Relaxed structures from a DFT study of these cases:
- an O vacancy with added NH near the interface of amorphous Al2O3 on amorphous InGaZnO4
- an O vacancy near the interface of amorphous Al2O3 on amorphous InGaZnO4

They can include metastable forms and reference structures, such as a clean host or a free molecule. Learned potentials proposed many of the starting structures, and made any amorphous part.

A periodic cell (Al52Ga20HIn20NO157Zn20), relaxed in r2SCAN:
271
Lattice="11 0 0 0 11 0 0 0 25.6374" pbc="T T T"
O 7.561 9.476 0.228
O 0.275 9.911 0.231
Ga 8.297 3.746 0.307
In 2.558 3.946 0.495
Zn 6.945 0.254 0.684
Zn 3.541 0.549 0.692
O 5.702 7.181 0.678
In 9.405 9.091 1.038
Ga 5.679 5.291 1.076
O 8.957 5.322 1.101
In 3.568 7.507 1.087
O 5.814 3.225 1.171
In 10.937 6.137 1.184
O 1.38 7.718 1.152
O 3.825 5.381 1.321
O 9.081 2.656 1.602
Zn 10.985 2.888 1.637
O 3.335 9.821 1.604
O 0.401 0.962 1.734
O 3.066 2.206 1.657
Zn 1.457 9.655 1.835
O 0.919 4.465 2.192
O 5.817 0.289 2.36
O 8.778 10.612 2.436
O 9.63 7.55 2.526
Ga 5.78 2.123 2.571
O 6.376 5.543 2.863
Zn 8.431 5.821 2.952
Ga 10.35 0.304 3.075
O 4.275 7.697 3.088
Ga 2.826 2.028 3.452
Zn 8.852 2.885 3.498
O 0.387 9.737 3.49
In 4.245 9.883 3.5
O 1.025 6.708 3.711
O 7.151 2.114 3.811
O 4.581 2.688 3.893
Zn 4.963 4.698 3.965
Ga 1.31 4.868 3.986
Ga 10.723 7.99 3.955
In 7.35 10.925 4.092
O 2.887 0.369 4.187
O 9.372 4.554 4.247
Zn 2.848 7.112 4.257
In 6.012 7.318 4.269
O 1.614 3.009 4.376
O 10.098 1.472 4.473
O 6.005 9.385 4.461
O 3.186 5.188 4.571
O 7.92 6.884 4.939
O 2.92 8.834 5.1
Zn 1.566 10.193 5.051
O 8.751 10.063 5.419
Ga 5.719 2.443 5.488
O 6.164 4.253 5.525
Zn 0.131 2.954 5.675
O 10.638 8.145 5.754
O 6.583 0.904 5.908
O 0.846 4.924 5.926
In 8.287 4.997 5.941
O 5.04 6.829 6.102
In 9.751 0.535 6.444
In 2.792 4.082 6.407
In 8.64 8.231 6.511
O 4.152 2.37 6.586
Zn 0.279 6.569 6.738
O 0.791 10.752 6.745
In 3.856 8.315 6.892
O 9.749 2.61 7.029
Zn 2.75 0.95 7.08
O 1.514 2.533 7.184
Zn 5.662 5.391 7.336
O 9.384 6.33 7.348
O 4.101 10.425 7.269
O 1.713 7.723 7.609
In 6.348 10.835 7.621
O 7.025 8.814 7.696
O 7.461 4.435 7.768
Ga 0.803 9.332 7.952
O 8.444 0.407 8.113
O 4.007 4.534 8.065
In 8.105 2.558 8.476
Ga 4.426 2.716 8.538
O 6.1 1.913 8.608
O 10.139 9.083 8.742
In 0.258 3.026 8.804
Zn 8.546 5.561 9.007
O 4.186 8.33 8.973
O 3.334 1.193 9.116
O 5.979 6.089 9.223
Ga 3.883 10.23 9.194
O 1.971 9.79 9.383
In 6.318 8.147 9.538
O 10.978 1.127 9.617
O 9.451 3.829 9.617
Zn 2.283 7.628 9.558
O 5.71 10.433 9.681
In 9.388 10.886 9.949
O 1.717 3.889 10.004
Zn 1.694 0.546 10.163
O 8.379 7.085 10.237
Ga 4.696 5.274 10.25
Ga 10.033 7.931 10.282
O 4.589 3.4 10.369
O 0.534 6.933 10.373
Zn 6.123 1.247 10.499
O 8.098 1.479 10.551
O 3.228 6.415 10.721
Ga 2.948 3.018 11.168
O 9.809 9.424 11.439
In 1.311 5.349 11.534
In 9.107 2.909 11.636
O 5.987 8.393 11.602
O 2.278 1.423 11.748
O 3.534 9.405 11.798
Zn 7.335 6.288 11.871
Ga 4.348 7.5 11.903
O 5.396 5.839 11.968
O 5.375 1.055 12.225
O 10.978 3.442 12.212
O 8.081 4.574 12.325
Zn 5.338 10.13 12.344
O 2.852 4.23 12.528
H 8.458 8.346 12.585
O 10.269 0.839 12.808
Ga 0.998 1.534 13.034
Ga 10.662 9.946 13.093
O 8.134 7.641 13.173
O 0.757 8.384 13.347
Ga 2.517 9.136 13.302
Zn 4.373 4.891 13.461
O 0.53 5.644 13.482
O 3.461 7.397 13.492
Ga 5.992 1.956 13.655
O 7.88 2.183 13.687
O 1.404 10.77 13.844
O 5.873 3.748 13.937
Al 10.943 4.044 13.904
Al 7.699 4.092 13.996
O 6.322 10.083 14.148
O 0.985 2.701 14.399
Ga 7.085 8.44 14.442
Al 0.658 7.03 14.499
O 9.487 9.93 14.509
In 9.255 1.064 14.854
N 9.419 4.13 14.9
O 7.338 5.65 14.981
O 3.116 9.276 15.102
O 5.323 1.428 15.347
Al 3.682 7.516 15.335
O 4.144 5.685 15.365
O 5.678 7.618 15.413
O 10.146 7.181 15.45
Al 9.006 5.806 15.625
O 1.966 6.747 15.611
Al 1.884 10.419 15.649
Al 6.15 10.908 15.726
O 3.075 3.401 15.87
Al 9.768 8.892 15.924
Al 5.818 5.763 15.951
Al 1.389 2.555 16.146
Al 2.492 5.069 16.127
O 8.02 8.488 16.134
O 7.787 0.342 16.247
O 2.184 0.992 16.27
O 0.402 9.598 16.34
O 10.495 1.866 16.409
Al 4.612 2.752 16.403
O 0.73 4.279 16.466
Al 9.779 3.52 16.732
O 5.755 4.097 16.778
O 5.51 9.759 16.89
Al 6.521 8.204 17.064
O 8.042 2.792 17.301
O 8.88 5.133 17.272
O 3.879 7.689 17.308
O 6.57 6.396 17.508
Al 7.257 4.32 17.686
O 2.66 10.157 17.671
Al 7.887 1.14 17.826
O 4.292 1.886 17.902
O 2.6 5.25 17.892
Al 4.131 9.322 17.874
Al 2.614 1.023 18.139
O 1.52 2.509 18.117
Al 0.901 9.558 18.079
Al 2.723 6.897 18.399
Al 1.116 4.326 18.47
O 10.275 3.458 18.555
O 1.341 7.943 18.58
O 10.142 9.059 18.599
O 6.48 0.525 18.691
O 9.319 0.793 18.789
Al 10.884 1.775 18.774
O 6.839 8.519 18.79
O 0.828 0.162 18.875
O 0.083 5.74 18.863
Al 7.213 6.768 19.218
Al 9.45 5.022 19.253
Al 10.667 7.413 19.308
O 7.448 4.713 19.399
Al 5.094 1.494 19.477
O 8.935 6.8 19.452
O 4.554 9.325 19.645
Al 9.459 10.277 19.694
Al 6.381 9.972 19.835
O 3.333 0.85 19.875
O 3.449 6.765 19.997
O 1.84 4.258 20.3
O 5.941 6.388 20.408
O 0.438 1.872 20.526
O 5.952 2.785 20.468
O 7.98 10.223 20.577
Al 0.964 0.15 20.762
Al 6.133 4.61 20.81
Al 4.841 7.759 20.787
O 5.542 0.34 20.91
O 2.071 9.732 20.876
O 9.786 4.666 20.977
Al 2.928 5.453 21.047
O 0.124 7.438 21.025
Al 3.754 10.454 20.973
O 10.434 10.325 21.12
Al 1.309 3.024 21.454
O 6.196 8.783 21.495
O 4.358 4.561 21.639
Al 6.575 1.646 21.828
Al 0.073 5.751 21.84
Al 1.67 8.143 21.796
O 3.619 8.256 22.045
O 1.846 6.262 22.188
Al 7.583 9.617 22.182
O 8.242 2.325 22.255
O 7.174 4.838 22.322
Al 8.85 4.17 22.398
O 2.687 2.432 22.479
O 0.995 0.409 22.581
O 0.486 3.983 22.657
O 3.86 10.925 22.787
Al 4.124 3.357 22.917
Al 10.6 10.208 22.905
O 9.049 9.062 23.03
O 6.977 0.102 23.051
O 5.597 2.395 23.139
O 9.793 5.916 23.117
Al 2.461 0.849 23.321
O 0.752 8.814 23.294
O 5.019 6.427 23.634
Al 6.574 5.749 23.722
Al 4.141 7.897 23.663
Al 9.279 7.439 23.78
Al 5.336 10.819 23.771
Al 8.679 1.7 23.874
O 9.979 0.521 24.207
O 9.308 3.525 24.2
O 7.577 7.15 24.211
Al 0.09 3.946 24.334
O 5.351 9.114 24.278
O 4.037 3.469 24.686
O 2.823 8.039 24.789
O 2.145 0.55 24.987
Al 5.697 2.643 25.024
Al 1.038 8.375 25.028
O 6.688 4.598 25.106
O 7.49 1.955 25.192
O 0.98 5.157 25.232
Al 6.554 8.209 25.216
O 5.189 0.81 25.251
O 0.577 2.584 25.346
O 10.258 7.651 25.25
Al 0.432 0.748 25.499

A periodic cell (Al52Ga20HIn20NO157Zn20), relaxed in r2SCAN:
271
Lattice="11 0 0 0 11 0 0 0 25.6374" pbc="T T T"
O 7.564 9.475 0.228
O 0.276 9.909 0.231
Ga 8.298 3.745 0.307
In 2.559 3.947 0.495
Zn 6.947 0.251 0.69
Zn 3.542 0.549 0.695
O 5.702 7.178 0.673
In 9.407 9.09 1.042
Ga 5.682 5.291 1.078
O 8.957 5.322 1.096
In 3.57 7.508 1.091
O 5.817 3.225 1.173
In 10.938 6.137 1.183
O 1.382 7.717 1.151
O 3.827 5.381 1.322
O 9.084 2.657 1.601
Zn 10.988 2.888 1.637
O 3.336 9.818 1.604
O 0.401 0.962 1.733
O 3.067 2.207 1.655
Zn 1.459 9.654 1.836
O 0.921 4.468 2.189
O 5.817 0.29 2.361
O 8.777 10.613 2.436
O 9.631 7.548 2.528
Ga 5.784 2.124 2.574
O 6.382 5.547 2.863
Zn 8.431 5.824 2.948
Ga 10.349 0.306 3.074
O 4.285 7.698 3.091
Ga 2.829 2.031 3.45
Zn 8.853 2.89 3.498
O 0.386 9.738 3.487
In 4.249 9.884 3.501
O 1.032 6.713 3.709
O 7.155 2.114 3.811
O 4.583 2.691 3.893
Zn 4.969 4.704 3.966
Ga 1.318 4.873 3.981
Ga 10.723 7.99 3.958
In 7.354 10.928 4.1
O 2.889 0.371 4.181
O 9.37 4.561 4.244
Zn 2.854 7.117 4.261
In 6.019 7.326 4.281
O 1.616 3.014 4.369
O 10.101 1.478 4.468
O 6.006 9.392 4.466
O 3.191 5.192 4.57
O 7.926 6.9 4.956
Zn 1.569 10.194 5.044
O 2.925 8.839 5.102
O 8.757 10.071 5.428
Ga 5.714 2.448 5.492
O 6.165 4.255 5.526
Zn 0.13 2.965 5.666
O 10.65 8.153 5.756
O 6.575 0.908 5.909
O 0.851 4.929 5.919
In 8.288 5.007 5.939
O 5.036 6.831 6.107
In 9.757 0.549 6.442
In 2.794 4.089 6.407
In 8.659 8.246 6.542
O 4.146 2.373 6.588
Zn 0.286 6.571 6.735
O 0.799 10.763 6.737
In 3.854 8.318 6.9
O 9.741 2.629 7.018
Zn 2.738 0.952 7.081
O 1.51 2.544 7.176
Zn 5.662 5.4 7.343
O 9.397 6.327 7.342
O 4.101 10.429 7.273
O 1.719 7.724 7.604
In 6.339 10.838 7.623
O 7.02 8.822 7.704
O 7.456 4.454 7.77
Ga 0.794 9.329 7.932
O 8.434 0.426 8.1
O 4.006 4.538 8.071
In 8.095 2.574 8.468
Ga 4.416 2.716 8.54
O 6.093 1.916 8.609
O 10.111 9.071 8.681
In 0.251 3.046 8.789
Zn 8.556 5.576 9.001
O 4.181 8.338 8.983
O 3.323 1.192 9.115
O 5.965 6.099 9.233
Ga 3.874 10.236 9.196
O 1.956 9.79 9.371
O 10.977 1.145 9.58
O 9.446 3.844 9.612
Zn 2.266 7.642 9.562
In 6.314 8.158 9.552
O 5.703 10.434 9.696
In 9.388 10.91 9.92
O 1.71 3.894 9.997
Zn 1.673 0.543 10.156
Ga 4.674 5.275 10.239
O 8.37 7.105 10.216
Ga 10.021 7.958 10.27
O 4.573 3.398 10.371
O 0.51 6.934 10.36
Zn 6.121 1.255 10.501
O 8.095 1.499 10.543
O 3.207 6.417 10.717
Ga 2.929 3.017 11.167
O 9.951 9.494 11.356
In 1.295 5.353 11.52
In 9.093 2.937 11.628
O 5.981 8.37 11.632
O 2.259 1.42 11.742
Zn 7.311 6.315 11.838
O 3.525 9.396 11.797
Ga 4.329 7.49 11.906
O 5.376 5.829 11.962
O 5.365 1.053 12.223
O 10.968 3.446 12.207
O 8.087 4.61 12.339
Zn 5.334 10.126 12.328
O 2.83 4.23 12.528
O 10.254 0.853 12.83
Ga 0.992 1.524 13.04
O 8.109 7.645 13.148
Ga 10.634 9.947 13.069
O 0.737 8.381 13.349
Ga 2.5 9.135 13.297
Zn 4.359 4.884 13.453
O 0.504 5.647 13.471
O 3.43 7.384 13.493
H 8.938 7.353 13.549
Ga 5.978 1.956 13.653
O 7.865 2.19 13.681
O 1.395 10.763 13.842
O 5.861 3.748 13.934
Al 10.939 4.037 13.899
Al 7.689 4.089 13.997
O 6.306 10.091 14.145
O 0.987 2.701 14.398
Ga 7.082 8.462 14.421
Al 0.668 7.025 14.491
O 9.481 9.927 14.504
In 9.246 1.068 14.843
N 9.421 4.114 14.906
O 7.337 5.614 15.018
O 3.104 9.267 15.099
O 5.316 1.429 15.349
Al 3.675 7.511 15.333
O 4.133 5.681 15.368
O 10.095 7.178 15.37
O 5.678 7.611 15.401
O 1.95 6.737 15.622
Al 1.873 10.41 15.644
Al 9 5.769 15.654
Al 6.142 10.909 15.726
O 3.068 3.393 15.876
Al 9.758 8.9 15.92
Al 5.807 5.755 15.956
Al 1.383 2.546 16.146
Al 2.487 5.06 16.134
O 8.015 8.492 16.125
O 7.782 0.341 16.242
O 2.175 0.981 16.27
O 0.397 9.576 16.34
O 10.493 1.853 16.408
Al 4.604 2.745 16.409
O 0.725 4.27 16.475
Al 9.779 3.5 16.741
O 5.741 4.091 16.792
O 5.504 9.753 16.885
Al 6.517 8.199 17.054
O 8.038 2.785 17.302
O 8.884 5.12 17.293
O 3.876 7.681 17.306
O 6.569 6.392 17.508
Al 7.249 4.311 17.69
O 2.655 10.146 17.672
Al 7.884 1.131 17.824
O 4.285 1.872 17.904
O 2.597 5.242 17.897
Al 4.128 9.314 17.874
Al 2.608 1.011 18.141
O 1.516 2.498 18.12
Al 0.899 9.546 18.082
Al 2.722 6.889 18.402
Al 1.113 4.316 18.475
O 10.273 3.444 18.562
O 1.337 7.931 18.582
O 10.139 9.049 18.601
O 6.477 0.517 18.689
O 9.317 0.783 18.787
Al 10.883 1.764 18.78
O 6.839 8.516 18.782
O 0.824 0.151 18.876
O 0.079 5.73 18.865
Al 7.21 6.766 19.218
Al 9.445 5.012 19.259
Al 10.664 7.403 19.314
O 7.444 4.703 19.402
Al 5.09 1.484 19.479
O 8.931 6.793 19.455
O 4.553 9.316 19.644
Al 9.458 10.269 19.695
Al 6.38 9.963 19.833
O 3.328 0.838 19.879
O 3.447 6.759 20
O 1.839 4.25 20.302
O 5.938 6.382 20.405
O 0.439 1.863 20.53
O 5.949 2.776 20.468
O 7.978 10.216 20.576
Al 0.965 0.141 20.765
Al 6.13 4.603 20.81
Al 4.84 7.752 20.789
O 5.54 0.331 20.909
O 2.068 9.721 20.875
O 9.784 4.659 20.982
Al 2.926 5.445 21.049
O 0.122 7.43 21.029
Al 3.753 10.442 20.977
O 10.433 10.319 21.121
Al 1.309 3.016 21.457
O 6.197 8.775 21.492
O 4.357 4.553 21.639
Al 6.573 1.638 21.828
Al 0.072 5.744 21.845
Al 1.669 8.136 21.799
O 3.619 8.255 22.045
O 1.847 6.257 22.189
Al 7.582 9.61 22.182
O 8.24 2.319 22.256
O 7.171 4.833 22.322
Al 8.845 4.163 22.401
O 2.688 2.425 22.481
O 0.997 0.401 22.582
O 0.488 3.979 22.658
O 3.86 10.919 22.789
Al 4.124 3.352 22.919
Al 10.598 10.202 22.907
O 6.976 0.097 23.05
O 9.048 9.058 23.03
O 5.596 2.388 23.14
O 9.794 5.912 23.121
Al 2.461 0.843 23.323
O 0.752 8.808 23.296
O 5.019 6.424 23.627
Al 6.573 5.747 23.722
Al 4.142 7.895 23.664
Al 9.28 7.436 23.782
Al 5.336 10.817 23.774
Al 8.679 1.696 23.875
O 9.979 0.517 24.206
O 9.307 3.521 24.198
O 7.577 7.147 24.21
Al 0.09 3.944 24.335
O 5.354 9.111 24.277
O 4.038 3.467 24.686
O 2.825 8.038 24.79
O 2.146 0.548 24.989
Al 5.699 2.641 25.026
Al 1.04 8.373 25.03
O 6.688 4.595 25.105
O 7.491 1.951 25.193
O 0.981 5.156 25.23
Al 6.557 8.208 25.217
O 5.189 0.808 25.253
O 0.577 2.582 25.345
O 10.258 7.65 25.252
Al 0.433 0.747 25.5

A periodic cell (Al52Ga20HIn20NO157Zn20, charge +2), relaxed in HSE06:
271
Lattice="11 0 0 0 11 0 0 0 25.6374" pbc="T T T"
O 7.56 9.473 0.23
O 0.243 9.917 0.23
Ga 8.29 3.761 0.294
In 2.578 3.969 0.492
O 5.666 7.2 0.61
Zn 6.904 0.24 0.663
Zn 3.521 0.566 0.67
In 9.393 9.088 1.043
Ga 5.678 5.324 1.051
O 8.972 5.339 1.05
In 10.945 6.143 1.13
In 3.563 7.533 1.067
O 1.383 7.724 1.119
O 5.839 3.248 1.163
O 3.828 5.408 1.307
O 3.062 2.227 1.647
O 9.078 2.697 1.605
Zn 10.989 2.908 1.613
O 3.321 9.85 1.613
O 0.387 0.974 1.725
Zn 1.444 9.661 1.813
O 0.915 4.501 2.183
O 5.821 0.317 2.352
O 9.653 7.55 2.511
O 8.787 10.59 2.478
Ga 5.793 2.142 2.558
O 6.379 5.608 2.837
Zn 8.434 5.826 2.89
Ga 10.353 0.318 3.072
O 4.288 7.739 3.071
Ga 2.85 2.048 3.444
Zn 8.85 2.895 3.502
O 0.398 9.752 3.484
In 4.251 9.919 3.486
O 1.062 6.74 3.735
O 7.144 2.123 3.821
O 4.601 2.718 3.881
Zn 4.981 4.728 3.935
Ga 10.741 8.001 3.936
Ga 1.354 4.901 3.966
In 7.359 10.95 4.108
O 2.924 0.409 4.224
O 9.316 4.59 4.232
Zn 2.879 7.155 4.263
In 6.013 7.379 4.262
O 1.647 3.045 4.355
O 6 9.439 4.449
O 10.11 1.487 4.477
O 3.216 5.221 4.586
O 7.892 6.966 4.976
Zn 1.58 10.201 5.025
O 2.957 8.867 5.132
Ga 5.76 2.479 5.462
O 6.169 4.297 5.514
O 8.722 10.112 5.487
Zn 0.167 2.97 5.652
O 10.636 8.179 5.736
O 0.875 4.934 5.914
In 8.252 5.075 5.9
O 6.64 0.97 5.952
O 5.067 6.886 6.115
In 2.823 4.109 6.393
In 9.769 0.559 6.453
In 8.649 8.276 6.526
O 4.203 2.418 6.595
Zn 0.287 6.589 6.681
O 0.808 10.779 6.728
In 3.878 8.337 6.915
Zn 2.819 0.974 7.019
O 9.813 2.607 7.056
O 1.571 2.563 7.172
Zn 5.671 5.421 7.311
O 9.388 6.368 7.311
O 4.211 10.433 7.286
O 1.734 7.736 7.598
In 6.397 10.878 7.64
O 7.478 4.458 7.744
O 7.072 8.895 7.779
Ga 0.806 9.341 7.899
O 4.029 4.558 8.091
O 8.473 0.473 8.169
In 8.133 2.603 8.451
Ga 4.444 2.718 8.539
O 6.131 1.921 8.65
In 0.287 3.037 8.75
O 10.152 9.104 8.7
Zn 8.585 5.598 8.939
O 4.218 8.357 9.021
O 3.358 1.19 9.077
O 5.964 6.145 9.228
Ga 3.9 10.253 9.167
O 1.991 9.804 9.325
O 9.489 3.88 9.589
Zn 2.209 7.641 9.55
In 6.321 8.18 9.568
O 10.989 1.21 9.688
O 5.686 10.427 9.863
O 1.669 3.9 10.034
In 9.423 10.946 9.976
Zn 1.711 0.559 10.097
Ga 4.62 5.286 10.134
O 8.329 7.133 10.175
Ga 10.008 7.96 10.237
O 4.535 3.42 10.368
O 0.472 6.908 10.384
Zn 6.209 1.315 10.52
O 8.151 1.554 10.642
O 3.167 6.404 10.685
Ga 2.898 3.032 11.178
O 9.874 9.445 11.353
In 9.236 3.024 11.576
In 1.232 5.322 11.558
O 2.314 1.384 11.723
Zn 7.349 6.247 11.722
O 3.408 9.329 11.795
O 5.377 5.88 11.883
Ga 4.233 7.492 11.851
O 5.902 8.445 11.906
O 5.331 1.197 12.218
Zn 5.083 10.29 12.176
O 0.069 3.321 12.308
O 8.121 4.601 12.307
O 2.823 4.226 12.563
O 10.253 0.671 12.85
Ga 0.973 1.381 12.952
O 8.043 7.596 13.117
Ga 10.574 9.798 13.069
Ga 2.426 9.052 13.331
Zn 4.34 5.028 13.383
O 0.686 8.269 13.362
O 0.396 5.544 13.478
O 3.433 7.317 13.48
Ga 5.57 2.082 13.703
H 8.677 7.261 13.754
Ga 6.539 8.416 13.765
O 5.947 3.797 13.881
O 1.424 10.656 13.851
Al 7.709 4.265 13.975
O 8.52 2.537 14.055
Al 0.081 3.897 14.074
O 6.189 10.18 14.052
O 0.981 2.4 14.406
Al 0.573 6.91 14.51
O 9.493 9.812 14.569
N 9.314 3.664 14.77
In 9.451 0.868 14.958
O 7.399 5.661 15.031
O 3.118 9.204 15.098
O 4.138 5.651 15.34
Al 3.639 7.466 15.327
O 5.7 7.621 15.284
O 5.285 1.47 15.392
O 10.102 7.116 15.472
O 1.938 6.699 15.567
Al 1.923 10.373 15.664
Al 6.139 10.902 15.657
O 3.063 3.374 15.847
Al 5.803 5.734 15.905
O 0.629 4.236 15.968
Al 9.847 8.844 15.986
Al 1.409 2.482 16.127
Al 2.406 5.021 16.054
O 7.777 0.281 16.208
Al 8.552 6.453 16.181
O 2.234 0.941 16.309
O 8.211 8.236 16.404
O 0.44 9.582 16.37
O 10.533 1.803 16.529
Al 4.559 2.77 16.505
Al 9.725 3.456 16.697
O 5.743 4.098 16.78
O 5.498 9.74 16.806
Al 6.531 8.252 16.963
O 8.88 5.043 17.186
O 8.033 2.711 17.298
O 3.906 7.611 17.279
O 6.701 6.406 17.364
Al 7.263 4.221 17.673
O 2.693 10.096 17.677
Al 7.853 1.057 17.814
O 2.456 5.194 17.819
Al 4.161 9.258 17.861
O 4.265 1.899 17.968
O 1.525 2.56 18.048
Al 0.953 9.531 18.111
Al 2.599 0.988 18.169
Al 2.717 6.828 18.369
O 10.293 3.465 18.495
O 1.351 7.885 18.55
O 10.2 9.053 18.624
O 6.436 0.474 18.665
Al 10.862 1.744 18.659
Al 1.134 4.269 18.672
O 6.726 8.478 18.732
O 0.867 0.183 18.817
O 9.306 0.743 18.75
O 0.088 5.697 18.898
Al 9.438 5 19.241
Al 7.191 6.764 19.172
O 7.444 4.704 19.348
O 8.928 6.786 19.289
Al 10.682 7.392 19.296
Al 5.078 1.453 19.516
O 4.523 9.293 19.635
Al 9.456 10.254 19.688
Al 6.346 9.928 19.835
O 3.311 0.81 19.897
O 3.453 6.692 19.961
O 1.873 4.218 20.35
O 5.931 6.354 20.346
O 0.446 1.899 20.435
O 5.96 2.764 20.459
O 7.966 10.149 20.526
Al 0.956 0.179 20.726
Al 6.123 4.589 20.811
Al 4.834 7.725 20.765
O 2.007 9.713 20.83
O 5.541 0.311 20.905
O 9.749 4.681 20.962
O 0.076 7.434 21.017
Al 3.71 10.383 20.98
Al 2.934 5.446 21.088
O 10.418 10.378 21.103
Al 1.286 2.974 21.487
O 6.191 8.749 21.454
O 4.362 4.542 21.646
Al 6.584 1.633 21.829
Al 0.042 5.752 21.838
Al 1.621 8.154 21.784
O 3.596 8.285 21.991
O 1.817 6.278 22.162
Al 7.568 9.6 22.158
O 8.237 2.335 22.253
O 7.16 4.845 22.306
Al 8.838 4.184 22.406
O 0.987 0.464 22.527
O 2.677 2.44 22.505
O 0.445 3.979 22.635
O 3.834 10.915 22.768
Al 4.128 3.341 22.925
Al 10.585 10.241 22.885
O 6.975 0.096 23.012
O 9.044 9.069 22.997
O 5.584 2.36 23.132
O 9.767 5.924 23.101
Al 2.447 0.843 23.312
O 0.744 8.854 23.274
O 5.015 6.477 23.533
Al 4.135 7.944 23.625
Al 6.554 5.775 23.699
Al 5.329 10.857 23.735
Al 9.269 7.454 23.766
Al 8.685 1.722 23.87
O 9.979 0.532 24.178
O 9.302 3.536 24.191
O 7.564 7.173 24.18
O 5.358 9.147 24.232
Al 0.088 3.93 24.325
O 4.053 3.481 24.684
O 2.822 8.071 24.762
O 2.118 0.531 24.968
Al 5.705 2.651 25.023
Al 1.031 8.405 25.01
O 6.675 4.627 25.087
O 5.18 0.818 25.235
O 7.489 1.966 25.178
O 0.996 5.131 25.212
O 10.26 7.666 25.225
Al 6.546 8.234 25.18
O 0.56 2.572 25.331
Al 0.414 0.75 25.496
